Relaxed structures from a DFT study of one Sc atom on free-standing monolayer h-BN with a four-atom hole (one N and its three neighbours)

They can include metastable forms and reference structures, such as a clean host or a free molecule. Learned potentials proposed many of the starting structures, and made any amorphous part.

A slab (B33N35Sc, net moment 1 μB), relaxed in r2SCAN+rVV10:
69
Lattice="14.9964 0 0 -7.4982 12.9873 0 0 0 14" pbc="T T F"
N 2.502 0 6.777
N 8.74 10.802 6.794
N 4.98 0 6.916
B 3.716 0.731 6.941
B 6.239 0.716 6.947
B 8.75 0.709 6.922
B 11.281 0.696 6.892
N 11.262 2.144 6.893
N 8.75 2.153 6.931
B 10.011 2.866 6.922
B 12.525 2.852 6.929
N 9.978 8.656 6.941
B -3.772 9.386 6.919
N -3.777 10.827 6.888
N -1.269 10.82 6.939
B -2.526 11.543 6.904
B -5.062 11.569 6.85
N 5.012 12.939 6.896
N -0.007 12.98 6.931
N 2.506 12.975 6.918
Sc 14.52 0.26 7.008
N -1.212 2.158 6.951
N 6.243 2.157 7.002
B 7.498 2.875 6.99
N 7.496 4.318 7.039
N 9.999 4.315 6.951
N 12.5 4.311 6.966
B -1.252 5.042 7.039
B 8.747 5.038 7.005
B 11.249 5.037 6.959
N -1.259 6.49 7.039
N 8.741 6.484 7.023
N 11.239 6.485 6.969
B -2.511 7.211 6.987
B 9.987 7.209 6.976
N -2.517 8.658 6.958
N -0.013 8.654 7.045
B -1.265 9.376 6.979
B 8.714 9.386 6.958
N 1.237 10.814 6.999
B -0.013 11.538 6.952
B 2.496 11.531 6.988
B 4.992 11.525 7.034
N 3.741 2.16 7.083
B 0.003 2.882 7.082
B 4.988 2.876 7.082
N 0.002 4.338 7.11
N 4.995 4.319 7.149
B 6.245 5.04 7.116
B -0.009 7.21 7.082
B 7.491 7.211 7.093
N 2.49 8.647 7.135
N 7.487 8.65 7.093
B 1.239 9.372 7.061
B 3.742 9.368 7.139
N 3.732 10.797 7.06
N 1.221 2.127 7.223
B 2.466 2.838 7.172
N 2.489 4.306 7.206
B 1.246 5.044 7.17
B 3.74 5.035 7.193
N 1.244 6.489 7.154
N 3.744 6.484 7.202
N 6.244 6.484 7.152
B 2.494 7.206 7.171
B 4.998 7.213 7.189
N 5.003 8.662 7.19
B 6.262 9.414 7.164
N 6.254 10.85 7.201

A slab (B33N35Sc, net moment 1 μB), relaxed in r2SCAN+rVV10:
69
Lattice="14.9964 0 0 -7.4982 12.9873 0 0 0 14" pbc="T T F"
N 2.461 0.004 6.782
N 4.983 0.011 6.799
N 7.498 0.01 6.8
N 10.013 0.011 6.803
N 12.537 0.001 6.786
B 3.701 0.726 6.825
B 6.24 0.731 6.803
B 8.756 0.731 6.805
B 11.296 0.724 6.827
N 6.248 2.175 6.833
N 8.748 2.175 6.833
B -2.498 11.554 6.849
B -0.001 11.554 6.841
N 3.751 2.169 6.899
N 11.245 2.168 6.9
B 4.994 2.891 6.896
B 7.498 2.898 6.863
B 10.001 2.89 6.895
N 7.497 4.342 6.933
B -1.25 9.384 6.942
B 1.246 9.384 6.947
N -3.732 10.831 6.911
N -1.247 10.829 6.868
N 1.244 10.829 6.872
N 3.727 10.829 6.924
B -4.992 11.558 6.929
B 2.495 11.554 6.855
B 4.987 11.557 6.941
B 2.501 2.863 7.042
B 12.494 2.863 7.045
N 4.999 4.338 6.968
N 9.996 4.337 6.966
B 3.749 5.054 7.029
B 6.249 5.065 6.978
B 8.746 5.065 6.976
B 11.246 5.054 7.026
N -3.751 6.501 7.04
N 3.749 6.5 7.046
N 6.249 6.51 7.035
N 8.746 6.511 7.032
B -2.5 7.216 7.033
B -0.001 7.214 7.037
B 2.497 7.216 7.039
B 4.998 7.232 7.048
B 9.995 7.233 7.04
N -5.004 8.68 7.041
N -2.498 8.661 6.987
N -0.002 8.659 6.975
N 2.495 8.661 6.995
B -3.749 9.392 6.981
B 3.745 9.391 6.993
Sc 7.488 12.453 6.98
N -0.001 4.313 7.119
N 2.5 4.322 7.067
N 12.495 4.323 7.068
B -1.247 5.038 7.094
B 1.245 5.037 7.094
N -1.25 6.488 7.062
N 1.247 6.488 7.064
B 7.497 7.245 7.052
N 5 8.678 7.052
N 7.497 8.689 7.084
B 6.252 9.428 7.076
B 8.741 9.431 7.067
N -6.228 10.868 7.053
N 6.222 10.865 7.067
N 1.261 2.178 7.208
N 13.734 2.18 7.218
B 0 2.828 7.15

A slab (B33N35Sc, net moment 1 μB), relaxed in r2SCAN+rVV10:
69
Lattice="14.9964 0 0 -7.4982 12.9873 0 0 0 14" pbc="T T F"
N -1.244 2.207 6.696
B 12.496 2.863 6.841
N 2.44 0.002 6.926
N 9.99 4.331 6.929
N 12.49 4.323 6.864
B -1.255 5.039 6.928
B 11.241 5.05 6.897
N 11.239 6.496 6.911
B -2.506 7.213 6.931
B 9.989 7.225 6.933
N -2.504 8.657 6.946
N 9.985 8.673 6.94
B -3.754 9.387 6.942
B -4.994 11.552 6.949
N 4.973 0.007 6.999
N 7.491 0.006 7.04
B 3.686 0.718 7.005
B 6.231 0.724 7.029
B 8.751 0.724 7.043
B 11.297 0.717 7.045
N 6.239 2.168 7.043
N 8.744 2.168 7.017
N 11.246 2.16 6.95
B -0.008 2.838 6.999
B 7.491 2.89 7.025
B 10 2.884 6.966
N -0.007 4.317 6.997
N 7.491 4.334 7.011
B 6.241 5.057 7.044
B 8.741 5.057 6.964
N -1.256 6.487 6.95
N 1.24 6.487 7.048
N 6.242 6.503 7.031
N 8.739 6.503 6.956
B -0.008 7.212 7.004
B 7.491 7.236 6.991
N -0.008 8.656 7.014
N 4.995 8.672 7.05
N 7.49 8.679 6.988
B -1.256 9.381 6.985
B 1.24 9.381 7.05
B 6.247 9.419 7.022
B 8.733 9.42 6.962
N -3.736 10.824 6.951
N -1.253 10.827 6.998
N -6.235 10.858 6.958
N 6.219 10.857 7.036
B -2.504 11.55 6.978
B -0.008 11.551 7.034
Sc 7.487 12.456 7.005
N 10.01 0.007 7.067
N 12.543 0.001 7.116
N 3.737 2.161 7.088
B 4.983 2.884 7.073
N 2.491 4.324 7.137
N 4.992 4.332 7.087
B 1.24 5.039 7.067
B 3.741 5.05 7.105
N 3.742 6.496 7.082
B 2.491 7.212 7.07
B 4.992 7.225 7.055
N 2.489 8.657 7.069
B 3.738 9.386 7.07
N 1.238 10.827 7.06
N 3.721 10.824 7.08
B 2.488 11.55 7.077
B 4.978 11.551 7.074
B 2.485 2.864 7.173
N 1.228 2.209 7.304
